Relaxed structures from a DFT study of these cases:
- C on Si's site with added H near the interface of HfO2/SiO2 on Si0.75Ge0.25(001) strained to Si
- C on Si's site near the interface of HfO2/SiO2 on Si0.75Ge0.25(001) strained to Si

They can include metastable forms and reference structures, such as a clean host or a free molecule. Learned potentials proposed many of the starting structures, and made any amorphous part.

A periodic cell (CGe22H4Hf33O130Si99), relaxed in HSE06:
289
Lattice="10.8885 0 0 0 10.8885 0 1.0626 -0.3853 38.1647" pbc="T T T"
O 2.841 2.754 0.126
O 8.309 8.134 0.172
Si 9.476 9.263 0.233
Si 4.046 3.847 0.259
Si 1.995 7.06 0.316
Si 4.059 9.392 0.317
Si 1.593 1.738 0.357
Si 7.201 6.981 0.429
Si 7.488 1.797 0.528
Si 9.123 3.561 0.529
Si 0.24 8.131 1.537
Ge 2.818 0.053 1.585
Si 8.507 0.044 1.665
Si 5.668 2.766 1.663
Si 3.064 5.502 1.661
Ge 5.579 8.176 1.659
Ge 0.057 2.746 1.79
Ge 8.291 5.387 1.769
Si 4.279 1.366 2.988
Ge 1.547 4.207 3.019
Si 9.8 6.784 2.996
Si 1.51 9.517 3.01
Ge 7.008 9.61 2.999
Si 4.327 6.798 3.139
Si 9.756 1.288 3.204
Si 6.91 4.093 3.18
Si 5.6 0.027 4.414
Ge 2.909 2.732 4.395
Si 2.908 8.194 4.4
Ge 8.388 8.155 4.378
Si 0.246 -0.046 4.503
Si 8.345 2.712 4.463
Si 0.192 5.497 4.463
Si 5.641 5.478 4.556
Si 6.961 1.368 5.774
Si 4.246 4.102 5.81
Si 9.738 4.091 5.826
Si 1.558 6.846 5.775
Si 4.276 9.529 5.817
Si 9.724 9.52 5.798
Si 1.562 1.365 5.852
Si 7.029 6.842 5.874
Si 2.955 0.038 7.194
Ge 8.335 0.005 7.155
Ge 5.598 2.716 7.169
Si 11.085 2.729 7.236
Ge 2.895 5.476 7.183
Si 8.402 5.472 7.2
Ge 11.057 8.143 7.179
Si 5.646 8.191 7.247
Si 4.282 1.367 8.613
Si 9.674 1.37 8.578
Si 1.576 4.1 8.606
Ge 6.985 4.12 8.564
Si 4.302 6.771 8.604
Si 9.72 6.803 8.615
Ge 1.55 9.559 8.555
Si 6.995 9.581 8.622
Si 11.004 -0.003 9.908
Si 8.348 8.19 9.947
Si 5.682 0.097 10.014
Ge 8.272 2.69 10.025
Si 3 2.791 9.976
Si 5.61 5.397 10.021
Si 11.096 5.445 9.956
Ge 2.949 8.167 9.964
Si 1.531 1.392 11.102
Si 9.681 4.117 11.265
Si 1.59 6.764 11.33
Si 6.964 6.829 11.267
Si 4.358 9.566 11.28
Si 9.649 9.574 11.35
Si 6.803 1.527 11.599
Si 4.475 3.925 11.554
Ge 2.979 0.162 12.472
Ge 11.038 2.658 12.513
Si 11.085 8.175 12.637
C 5.636 2.725 12.714
Ge 8.252 5.417 12.655
Si 3.022 5.478 12.736
Ge 5.672 8.193 12.733
Si 8.276 0.021 12.825
Si 4.439 1.556 13.825
Si 1.652 9.602 13.812
Si 6.758 3.895 13.913
Ge 1.503 4.083 13.882
Si 9.687 6.843 13.998
Si 9.782 1.318 14.057
Si 4.229 6.941 14.192
Ge 7.013 9.505 14.354
Si 2.726 2.551 15.127
Si 0.611 0.198 15.236
Si 8.559 2.916 15.2
Si 10.778 5.186 15.164
Si 5.061 10.578 15.249
Si 5.795 5.648 15.348
Si 3.282 8.862 15.301
O 1.785 1.289 15.563
O 9.576 4.141 15.63
Si 8.205 7.747 15.58
O 7.116 6.54 15.718
H 0.608 5.743 16.323
O 3.091 3.275 16.532
O 8.055 2.199 16.58
H 5.268 0.159 16.651
O 11.234 10.338 16.674
O 5.155 5.323 16.814
O 2.511 8.741 16.778
O 8.826 7.975 17.09
Si 1.282 9.401 17.631
Si 7.851 2.685 18.108
Si 2.591 3.358 18.066
O 6.456 3.5 18.113
O 1.068 3.958 18.17
O 10.053 5.896 18.182
O 11.198 8.261 18.244
Si 5.31 4.622 18.252
Si 9.782 7.483 18.317
O 9.235 3.44 18.539
O 2.653 1.883 18.696
O 3.812 4.204 18.747
Si 10.505 4.45 18.77
O 1.93 10.249 18.847
O 7.521 1.447 19.068
O 5.921 5.57 19.419
Si 2.049 0.755 19.663
O 9.047 7.764 19.763
O 11.439 1.272 20.043
O 6.668 10.063 20.117
O 10.713 4.631 20.349
Si 7.539 0.533 20.387
O 9.125 0.234 20.624
Si 6.375 5.181 20.93
O 2.923 0.591 21.004
Si 10.388 1.02 21.216
O 7.818 4.526 21.208
Si 9.203 7.98 21.365
Hf 5.998 8.786 21.44
O 5.272 4.162 21.576
O 6.373 6.649 21.64
O 7.057 1.213 21.763
O 3.245 5.762 21.823
O 10.357 8.935 21.782
Hf 9.704 4.448 21.969
O 4.154 8.227 22.034
O 10.022 2.397 22.063
O 9.313 6.558 22.196
O 7.853 8.543 22.178
O 2.849 3.152 22.322
Si 3.885 4.371 22.344
O 1.56 7.706 22.308
O 11.058 0.274 22.49
Si 3.019 7.19 22.528
O 5.426 10.248 22.723
Hf 3.127 1.039 22.917
O 11.271 4.799 23.295
Hf 0.704 9.234 23.289
O 2.602 9.962 23.432
Hf 7.575 6.625 23.466
Hf 6.577 0.849 23.661
O 4.883 1.927 23.717
O 1.584 1.823 23.875
O 3.841 4.6 23.999
O 6.468 5.004 23.98
Hf 10.437 1.542 24.107
O 8.851 4.858 24.089
O 8.403 1.977 24.154
O 3.351 7.211 24.199
O 5.883 7.601 24.194
Hf 1.842 3.832 24.327
Hf 4.448 9.194 24.278
O 11.46 7.825 24.817
Hf 10.422 6.027 24.878
O 8.724 7.429 24.927
O 10.645 10.611 24.892
O 6.221 10.157 25.041
Hf 5.042 5.915 25.145
O 3.71 0.328 25.229
Hf 7.495 3.603 25.171
O 11.002 3.063 25.414
O 1.374 5.482 25.603
O 6.568 1.677 25.671
Hf 4.533 2.182 25.857
O 2.711 3.007 26.044
O 5.582 4.005 26.087
Hf 2.156 7.313 26.167
O 3.708 8.771 26.178
O 6.696 6.267 26.486
O 3.752 6.022 26.664
O 8.613 9.76 26.67
O 9.785 5.993 26.756
Hf 6.831 -0.247 26.902
Hf 8.304 7.573 26.931
Hf 10.531 10.424 26.947
O 1.461 0.77 27.019
O 1.284 9.117 27.031
O 7.983 3.748 27.066
Hf 3.023 10.465 27.07
O 9.932 1.452 27.201
Hf 0.939 2.708 27.315
O 4.692 0.9 27.504
O 6.506 8.827 27.719
Hf 6.511 4.915 28.054
O 1.939 6.893 28.223
O 9.978 7.927 28.173
O 7.26 1.137 28.332
O 10.386 3.91 28.357
Hf 8.873 2.493 28.538
O 2.243 3.778 28.478
O 4.91 3.681 28.631
Hf 3.38 5.463 28.651
O 8.028 6.169 28.7
Hf 9.96 5.855 28.901
O 5.218 6.398 29.003
O 2.776 9.709 29.035
O 10.624 10.321 29.028
Hf 0.833 8.504 29.136
Hf 5.596 1.877 29.36
O 0.921 1.864 29.523
O 7.299 3.459 29.568
Hf 5.771 8.335 29.55
O 5.405 10.485 29.811
O 3.731 1.505 30.058
O 11.063 6.933 30.271
O 9.264 1.859 30.425
Hf 2.357 2.967 30.363
O 2.892 5.102 30.535
O 7.38 8.216 30.538
Hf 10.893 0.478 30.743
Hf 3.61 10.363 30.685
O 9.547 4.635 30.921
O 0.904 9.351 31.045
O 4.42 8.482 31.06
O 5.858 2.488 31.409
Hf 7.93 3.232 31.56
O 1.949 0.839 31.764
O 1.07 3.679 31.829
Si 10.588 4.485 32.135
Si 7.719 8.404 32.104
O 3.518 3.385 32.221
O 7.079 4.912 32.254
Hf 11.165 7.859 32.308
O 9.886 0.092 32.441
O 2.404 7.208 32.424
O 9.177 7.841 32.359
O 7.474 9.946 32.492
Hf 2.523 5.181 32.621
Si 4.834 2.594 32.679
O 7.824 1.701 32.799
O 11.247 5.805 32.775
O 6.516 7.583 32.919
O 3.217 9.835 32.864
O 4.252 1.115 33.043
Si 8.42 0.242 33.095
O 4.74 5.948 33.107
Hf 4.062 7.948 33.127
Si 2.746 0.468 33.154
O 9.785 3.577 33.248
Si 6.387 5.934 33.258
O 5.427 3.302 34.023
O 11.186 8.702 34.106
O 1.924 0.778 34.471
O 2.449 5.196 34.582
O 8.275 0.06 34.718
O 7.192 5.838 34.673
Si 9.991 3.421 34.907
O 3.428 7.601 34.984
O 11.515 2.872 35.255
O 8.803 2.487 35.438
O 9.632 4.894 35.449
O 9.268 7.448 35.423
O 3.49 2.516 35.51
Si 10.762 8.122 35.541
Si 1.959 1.94 35.61
Si 5.114 2.773 35.55
Si 8.49 6.047 35.639
Si 2.452 6.441 35.608
Si 7.813 1.228 35.731
O 6.202 1.551 35.668
O 11.835 6.969 35.891
O 5.445 3.749 36.817
O 10.815 9.183 36.801
O 1.87 1.24 37.066
O 2.852 5.869 37.08
O 7.87 5.978 37.136
O 8.11 0.775 37.243
H 5.773 9.585 37.278
H 10.67 3.607 37.37
O 4.002 7.919 38.008

A periodic cell (CGe22H5Hf33O130Si99, charge -3), relaxed in r2SCAN:
290
Lattice="10.8885 0 0 0 10.8885 0 1.0626 -0.3853 38.1647" pbc="T T T"
O 2.8 2.732 0.078
O 8.269 8.101 0.126
Si 9.435 9.237 0.226
Si 1.554 1.716 0.344
Si 4.006 3.828 0.25
Si 1.955 7.027 0.315
Si 4.026 9.355 0.315
Si 7.162 6.951 0.423
Si 7.452 1.767 0.516
Si 9.085 3.525 0.523
Si 0.194 8.094 1.517
Ge 2.772 0.019 1.562
Si 8.463 0.014 1.648
Si 5.62 2.728 1.628
Si 3.021 5.469 1.652
Ge 5.542 8.138 1.653
Ge 10.908 2.707 1.781
Ge 8.243 5.351 1.755
Si 4.236 1.329 2.964
Ge 1.508 4.17 3.014
Si 9.756 6.745 2.982
Si 1.466 9.477 2.989
Ge 6.973 9.575 2.991
Si 4.285 6.76 3.129
Si 9.713 1.248 3.19
Si 6.853 4.045 3.153
Si 5.549 -0.014 4.388
Ge 2.867 2.684 4.377
Si 8.285 2.662 4.422
Si 0.145 5.458 4.447
Si 2.854 8.146 4.371
Ge 8.347 8.11 4.364
Si 5.588 5.427 4.525
Si 0.198 10.793 4.472
Si 1.507 1.315 5.82
Si 6.912 1.319 5.755
Si 9.669 4.045 5.784
Si 4.197 4.056 5.796
Si 1.511 6.806 5.766
Si 6.983 6.777 5.836
Si 4.224 9.476 5.782
Si 9.686 9.473 5.788
Ge 8.277 -0.056 7.137
Si 2.894 -0.019 7.143
Ge 5.558 2.67 7.145
Si 10.998 2.67 7.176
Ge 2.836 5.42 7.169
Si 8.367 5.439 7.171
Si 5.584 8.101 7.186
Ge 11.012 8.098 7.176
Si 4.22 1.3 8.55
Si 1.452 4.051 8.549
Ge 6.957 4.086 8.527
Ge 1.511 9.518 8.547
Si 9.61 1.323 8.557
Si 4.258 6.708 8.588
Si 9.678 6.757 8.621
Si 6.946 9.45 8.561
Si 5.608 -0.052 9.886
Si 10.936 -0.057 9.888
Si 2.864 2.713 9.851
Ge 2.895 8.096 9.95
Ge 8.223 2.657 10.003
Si 5.579 5.339 9.994
Si 11.024 5.388 9.979
Si 8.295 8.118 9.971
Si 1.453 1.342 11.082
Si 9.599 4.079 11.328
Si 6.942 6.73 11.326
Si 4.307 9.494 11.263
Si 6.695 1.375 11.396
Si 4.335 3.806 11.356
Si 1.547 6.713 11.351
Si 9.604 9.537 11.369
C 5.339 2.417 12.303
Ge 2.865 0.058 12.435
Ge 11.038 2.658 12.532
Si 3.079 5.434 12.681
Si 11.035 8.124 12.688
Ge 5.682 8.18 12.737
Si 8.253 0.1 12.777
Ge 8.235 5.382 12.819
H 5.978 3.05 12.964
Si 4.337 1.452 13.695
Si 1.601 9.547 13.841
Ge 1.554 4.098 13.853
Si 9.753 1.383 14.094
Si 9.677 6.805 14.109
Si 4.293 6.876 14.195
Ge 7.063 9.582 14.302
Si 7.001 4.12 14.485
Si 2.75 2.539 15.092
Si 5.048 10.563 15.16
Si 0.6 0.195 15.257
Si 10.982 5.245 15.259
Si 3.298 8.815 15.27
Si 8.811 3.066 15.442
O 1.77 1.305 15.555
Si 5.942 5.864 15.565
Si 8.263 7.926 15.654
O 10.057 4.054 15.955
O 6.936 7.079 16.061
H 0.937 5.927 16.27
H 5.202 0.216 16.544
O 3.139 3.253 16.513
O 11.301 10.353 16.732
O 8.35 2.174 16.754
O 2.579 8.753 16.789
O 5.138 5.509 16.953
O 9.021 8.13 17.111
Si 1.378 9.424 17.672
O 6.569 3.596 18.002
Si 2.67 3.335 18.061
O 10.156 5.93 18.143
Si 7.937 2.744 18.202
O 1.156 3.96 18.225
Si 5.375 4.654 18.283
Si 9.9 7.522 18.335
O 11.328 8.28 18.344
O 2.744 1.861 18.694
O 9.286 3.512 18.733
O 3.9 4.153 18.765
Si 10.598 4.503 18.803
O 2.046 10.254 18.894
O 7.457 1.566 19.182
O 5.988 5.536 19.497
Si 2.168 0.763 19.718
O 9.103 7.724 19.768
O 0.669 1.296 20.085
O 6.744 10.058 20.112
Si 7.618 0.526 20.395
O 10.825 4.764 20.379
O 9.226 0.255 20.483
Si 6.436 5.161 21.004
O 3.028 0.618 21.066
Si 10.443 1.031 21.194
O 7.888 4.527 21.282
Si 9.271 7.971 21.365
Hf 6.059 8.788 21.448
O 5.338 4.129 21.64
O 6.426 6.643 21.689
O 10.445 8.932 21.71
O 7.236 1.133 21.828
O 3.324 5.736 21.868
O 10.062 2.412 22.034
Hf 9.807 4.463 21.982
O 4.198 8.217 22.038
O 9.39 6.573 22.24
O 7.924 8.551 22.178
O 2.882 3.145 22.347
O 1.601 7.674 22.314
Si 3.944 4.339 22.4
O 11.012 0.254 22.5
Si 3.067 7.174 22.539
O 5.508 10.222 22.724
Hf 3.209 1.083 23.025
O 11.338 4.789 23.326
Hf 0.742 9.228 23.272
O 2.62 9.947 23.426
Hf 7.634 6.626 23.488
O 5.066 1.957 23.649
Hf 6.675 0.815 23.701
O 1.551 1.8 23.883
O 6.504 5.017 24.005
Hf 10.442 1.53 24.111
O 3.914 4.554 24.065
O 8.893 4.871 24.12
O 8.438 2.01 24.169
O 3.39 7.199 24.214
O 5.926 7.613 24.198
Hf 4.473 9.196 24.262
Hf 1.902 3.762 24.386
O 11.495 7.823 24.806
Hf 10.478 6.016 24.895
O 8.76 7.462 24.946
O 10.647 10.592 24.901
O 3.729 0.368 25.147
O 6.207 10.138 25.076
Hf 7.519 3.604 25.177
Hf 5.077 5.947 25.161
O 10.993 3.067 25.444
O 1.412 5.487 25.65
O 6.603 1.674 25.707
Hf 4.513 2.263 25.728
O 5.62 4.052 26.143
O 2.683 3.022 26.171
Hf 2.177 7.334 26.174
O 3.726 8.797 26.175
O 6.709 6.317 26.502
O 3.788 6.053 26.689
O 8.586 9.796 26.686
O 9.812 6.012 26.773
Hf 6.77 -0.206 26.922
Hf 8.305 7.622 26.931
Hf 10.514 10.416 26.944
O 1.44 0.779 27.018
O 1.28 9.126 27.023
Hf 3.049 10.529 27.016
O 8.011 3.779 27.073
O 9.912 1.45 27.217
Hf 0.926 2.72 27.332
O 4.713 0.902 27.481
O 6.503 8.831 27.732
Hf 6.504 4.935 28.045
O 1.948 6.921 28.239
O 9.981 7.977 28.169
O 7.259 1.148 28.376
O 10.372 3.924 28.386
Hf 8.861 2.507 28.53
O 2.187 3.841 28.526
O 4.868 3.742 28.666
Hf 3.388 5.482 28.662
O 8.031 6.187 28.709
Hf 9.956 5.873 28.889
O 5.227 6.419 29.022
O 2.77 9.739 29.002
O 10.619 10.344 29.045
Hf 0.846 8.529 29.124
Hf 5.557 1.906 29.305
O 0.915 1.877 29.524
Hf 5.755 8.35 29.539
O 7.275 3.484 29.556
O 5.388 10.499 29.818
O 3.704 1.52 30.039
O 11.054 6.96 30.275
O 9.264 1.893 30.438
Hf 2.346 2.989 30.363
O 7.368 8.214 30.529
O 2.91 5.146 30.564
Hf 10.886 0.502 30.738
Hf 3.583 10.372 30.66
O 9.509 4.669 30.919
O 0.933 9.372 31.049
O 4.385 8.483 31.055
O 5.827 2.51 31.389
Hf 7.9 3.243 31.533
O 1.936 0.864 31.763
O 1.037 3.703 31.817
Si 10.551 4.507 32.129
Si 7.693 8.411 32.095
O 3.482 3.386 32.238
O 7.051 4.929 32.231
Hf 11.148 7.88 32.289
O 9.862 0.091 32.433
O 2.366 7.224 32.431
O 9.154 7.856 32.364
O 7.438 9.958 32.471
Hf 2.489 5.191 32.612
Si 4.818 2.607 32.668
O 7.788 1.712 32.786
O 11.21 5.823 32.786
O 6.488 7.594 32.918
O 3.197 9.842 32.873
O 4.247 1.125 33.049
Si 8.389 0.252 33.075
Si 2.735 0.481 33.147
O 4.706 5.951 33.096
Hf 4.031 7.959 33.114
O 9.749 3.583 33.236
Si 6.353 5.94 33.242
O 5.414 3.32 34.013
O 11.162 8.718 34.097
O 1.898 0.78 34.459
O 2.428 5.18 34.578
O 8.244 0.06 34.699
O 7.159 5.83 34.659
Si 9.955 3.424 34.894
O 3.398 7.595 34.98
O 11.483 2.876 35.232
O 8.762 2.491 35.426
O 9.608 4.9 35.438
O 9.228 7.45 35.401
O 3.459 2.528 35.488
Si 5.086 2.784 35.537
Si 10.728 8.12 35.525
Si 1.929 1.946 35.596
Si 8.455 6.045 35.627
Si 2.42 6.43 35.601
Si 7.778 1.223 35.72
O 6.165 1.549 35.653
O 11.795 6.955 35.864
O 5.413 3.758 36.805
O 10.782 9.175 36.79
O 1.827 1.234 37.045
O 2.806 5.842 37.07
O 7.826 5.959 37.119
O 8.081 0.742 37.219
H 5.743 9.543 37.272
H 10.637 3.576 37.364
O 3.972 7.878 37.989

A periodic cell (CGe22H5Hf33O130Si99, charge -1), relaxed in r2SCAN:
290
Lattice="10.8885 0 0 0 10.8885 0 1.0626 -0.3853 38.1647" pbc="T T T"
O 2.869 2.73 0.066
O 8.341 8.097 0.119
Si 4.072 3.829 0.24
Si 9.499 9.239 0.22
Si 1.617 1.719 0.338
Si 2.023 7.028 0.307
Si 4.098 9.353 0.292
Si 7.228 6.952 0.418
Si 7.53 1.766 0.495
Si 9.168 3.536 0.494
Ge 2.851 0.021 1.548
Si 0.27 8.104 1.513
Si 5.705 2.726 1.612
Ge 5.614 8.15 1.649
Si 8.536 0.016 1.652
Ge 8.326 5.353 1.741
Si 3.089 5.473 1.651
Ge 0.093 2.723 1.777
Si 4.327 1.331 2.946
Ge 1.584 4.174 3.018
Si 9.835 6.75 2.973
Si 1.55 9.485 2.983
Ge 7.049 9.576 2.994
Si 6.947 4.039 3.14
Si 4.361 6.768 3.124
Si 9.796 1.256 3.189
Si 5.639 -0.001 4.399
Ge 2.974 2.699 4.363
Ge 8.43 8.114 4.364
Si 2.94 8.164 4.389
Si 8.38 2.675 4.451
Si 5.675 5.414 4.512
Si 0.225 5.471 4.456
Si 0.293 10.809 4.482
Si 1.645 1.327 5.806
Si 6.994 1.34 5.774
Si 4.28 4.073 5.809
Si 9.776 4.052 5.816
Si 1.59 6.821 5.775
Si 7.07 6.754 5.819
Si 4.319 9.493 5.802
Si 9.768 9.486 5.779
Ge 8.381 -0.035 7.137
Si 3.013 0.017 7.193
Si 0.296 2.696 7.172
Ge 5.63 2.691 7.176
Si 8.422 5.416 7.202
Ge 2.924 5.451 7.192
Ge 0.203 8.119 7.185
Si 5.684 8.087 7.168
Si 9.79 1.345 8.488
Ge 1.604 9.538 8.548
Si 7.027 9.453 8.514
Si 4.329 1.346 8.64
Si 1.612 4.067 8.618
Ge 7.007 4.078 8.601
Si 4.339 6.743 8.61
Si 9.748 6.756 8.605
Si 5.768 -0.047 9.878
Si 11.06 -0.02 9.895
Ge 8.402 2.615 9.92
Si 8.383 8.15 9.933
Si 3.044 2.799 10.029
Si 11.103 5.41 9.975
Ge 2.99 8.159 9.978
Si 5.614 5.372 10.069
Si 1.543 1.403 11.12
Si 7.098 1.198 11.286
Si 9.653 4.088 11.278
Si 1.575 6.788 11.333
Si 6.971 6.833 11.279
Si 9.738 9.503 11.328
Si 4.394 9.596 11.274
Si 4.351 4.078 11.685
H 5.993 2.447 12.416
Ge 3.026 0.215 12.49
Ge 11.03 2.661 12.538
Si 8.386 -0.079 12.728
Ge 8.21 5.407 12.692
Ge 5.679 8.217 12.741
Si 11.123 8.17 12.662
Si 2.936 5.583 12.8
C 5.312 3.09 13.068
Si 1.643 9.691 13.831
Ge 1.45 4.124 13.915
Si 9.702 1.332 14.039
Si 4.312 1.668 13.969
Si 9.65 6.87 14.014
Si 6.641 4.066 14.097
Si 4.2 7.032 14.221
Ge 7.026 9.582 14.318
Si 2.594 2.584 15.22
Si 8.466 2.94 15.212
Si 10.71 5.2 15.186
Si 0.515 0.243 15.269
Si 3.278 8.964 15.322
Si 5.084 10.675 15.273
Si 5.761 5.809 15.453
Si 8.194 7.857 15.595
O 1.581 1.401 15.735
O 9.521 4.138 15.669
O 7.043 6.735 15.88
H 0.551 5.739 16.351
O 8.03 2.194 16.616
O 3.043 3.349 16.59
H 5.353 0.175 16.692
O 11.156 10.299 16.68
O 2.51 8.8 16.81
O 5.064 5.474 16.902
O 8.866 8.087 17.097
Si 1.252 9.423 17.641
Si 7.794 2.732 18.115
Si 2.556 3.415 18.12
O 6.409 3.573 18.081
O 1.022 3.989 18.224
O 9.985 5.931 18.196
Si 5.26 4.692 18.283
Si 9.769 7.531 18.325
O 11.214 8.264 18.308
O 9.178 3.476 18.587
O 2.652 1.938 18.756
O 3.774 4.261 18.818
Si 10.451 4.492 18.785
O 1.878 10.302 18.858
O 7.433 1.523 19.113
O 5.906 5.607 19.465
Si 2.022 0.794 19.681
O 9.008 7.797 19.776
O 11.419 1.336 20.07
O 6.643 10.098 20.142
Si 7.505 0.579 20.402
O 10.677 4.692 20.369
O 9.098 0.279 20.618
O 2.889 0.595 21.034
Si 6.358 5.2 20.963
Si 10.361 1.056 21.227
O 7.803 4.544 21.245
Si 9.18 8.01 21.372
Hf 5.982 8.811 21.454
O 5.262 4.163 21.601
O 6.357 6.67 21.68
O 7.041 1.242 21.797
O 3.232 5.771 21.826
O 10.341 8.969 21.771
Hf 9.69 4.475 21.985
O 9.998 2.428 22.092
O 4.134 8.244 22.06
O 9.299 6.593 22.222
O 7.833 8.581 22.203
O 2.824 3.157 22.332
O 1.532 7.71 22.316
Si 3.866 4.377 22.351
O 11.027 0.296 22.501
Si 2.995 7.196 22.534
O 5.383 10.282 22.729
Hf 3.121 1.044 22.936
O 11.273 4.827 23.305
Hf 0.676 9.248 23.291
Hf 7.564 6.643 23.484
O 2.571 9.968 23.451
Hf 6.558 0.861 23.682
O 4.877 1.962 23.74
O 1.572 1.821 23.9
O 3.821 4.61 24.01
O 6.453 5.013 23.979
Hf 10.415 1.548 24.124
O 8.841 4.875 24.113
O 8.387 1.984 24.173
O 3.328 7.213 24.21
O 5.866 7.618 24.212
Hf 1.827 3.836 24.329
Hf 4.427 9.199 24.279
O 11.447 7.836 24.825
Hf 10.414 6.04 24.89
O 8.715 7.458 24.944
O 10.622 10.605 24.896
O 6.21 10.153 25.043
Hf 5.026 5.927 25.144
O 3.705 0.337 25.226
Hf 7.486 3.612 25.171
O 10.982 3.082 25.421
O 1.364 5.486 25.627
O 6.559 1.675 25.702
Hf 4.524 2.197 25.878
O 2.701 3.016 26.057
O 5.572 4.014 26.091
Hf 2.144 7.32 26.168
O 3.705 8.774 26.188
O 6.69 6.269 26.485
O 3.745 6.024 26.667
O 8.592 9.769 26.681
O 9.774 5.996 26.766
Hf 6.806 -0.245 26.907
Hf 8.286 7.584 26.939
Hf 10.512 10.417 26.948
O 1.446 0.774 27.008
O 1.271 9.118 27.031
O 7.984 3.754 27.063
Hf 3.012 10.471 27.066
O 9.915 1.45 27.189
Hf 0.93 2.714 27.313
O 4.682 0.888 27.514
O 6.481 8.817 27.711
Hf 6.499 4.911 28.051
O 1.935 6.902 28.231
O 9.961 7.943 28.18
O 7.258 1.13 28.343
O 10.38 3.911 28.357
Hf 8.868 2.491 28.534
O 2.231 3.789 28.476
O 4.896 3.663 28.615
Hf 3.367 5.47 28.651
O 8.012 6.167 28.709
Hf 9.944 5.851 28.909
O 5.214 6.385 29.003
O 2.763 9.716 29.03
O 10.612 10.33 29.032
Hf 0.822 8.506 29.139
Hf 5.592 1.875 29.361
O 0.919 1.864 29.504
Hf 5.758 8.323 29.545
O 7.292 3.463 29.561
O 5.407 10.479 29.819
O 3.722 1.499 30.05
O 11.06 6.927 30.269
O 9.272 1.872 30.425
Hf 2.354 2.964 30.355
O 2.902 5.103 30.537
O 7.374 8.189 30.522
Hf 10.896 0.483 30.742
Hf 3.605 10.355 30.681
O 9.533 4.655 30.894
O 4.399 8.461 31.044
O 0.906 9.35 31.046
O 5.845 2.496 31.394
Hf 7.924 3.233 31.554
O 1.942 0.842 31.756
O 1.051 3.676 31.806
Si 10.57 4.489 32.114
Si 7.704 8.391 32.092
O 3.499 3.368 32.227
O 7.069 4.919 32.226
Hf 11.159 7.857 32.308
O 9.875 0.083 32.428
O 2.388 7.199 32.415
O 9.166 7.831 32.355
O 7.457 9.941 32.454
Hf 2.508 5.17 32.619
Si 4.828 2.587 32.673
O 7.799 1.69 32.777
O 11.229 5.8 32.778
O 6.496 7.579 32.911
O 3.204 9.821 32.855
O 4.257 1.098 33.025
Si 8.401 0.232 33.073
Si 2.743 0.46 33.147
O 4.721 5.93 33.093
Hf 4.047 7.935 33.123
O 9.751 3.567 33.209
Si 6.371 5.925 33.247
O 5.441 3.297 34.006
O 11.189 8.705 34.095
O 1.921 0.762 34.464
O 2.441 5.169 34.574
O 8.258 0.039 34.692
O 7.182 5.822 34.657
Si 9.978 3.41 34.877
O 3.411 7.581 34.972
O 11.509 2.863 35.2
O 8.786 2.477 35.402
O 9.633 4.89 35.41
O 9.256 7.445 35.391
O 3.489 2.52 35.471
Si 5.117 2.772 35.539
Si 10.755 8.113 35.53
Si 1.957 1.941 35.592
Si 8.486 6.037 35.622
Si 2.438 6.415 35.607
Si 7.807 1.208 35.716
O 6.195 1.535 35.658
O 11.816 6.94 35.865
O 5.457 3.761 36.788
O 10.827 9.178 36.779
O 1.867 1.246 37.048
O 2.847 5.836 37.067
O 7.876 5.954 37.119
O 8.144 0.733 37.208
H 5.815 9.536 37.247
H 10.722 3.579 37.334
O 4.052 7.866 37.968
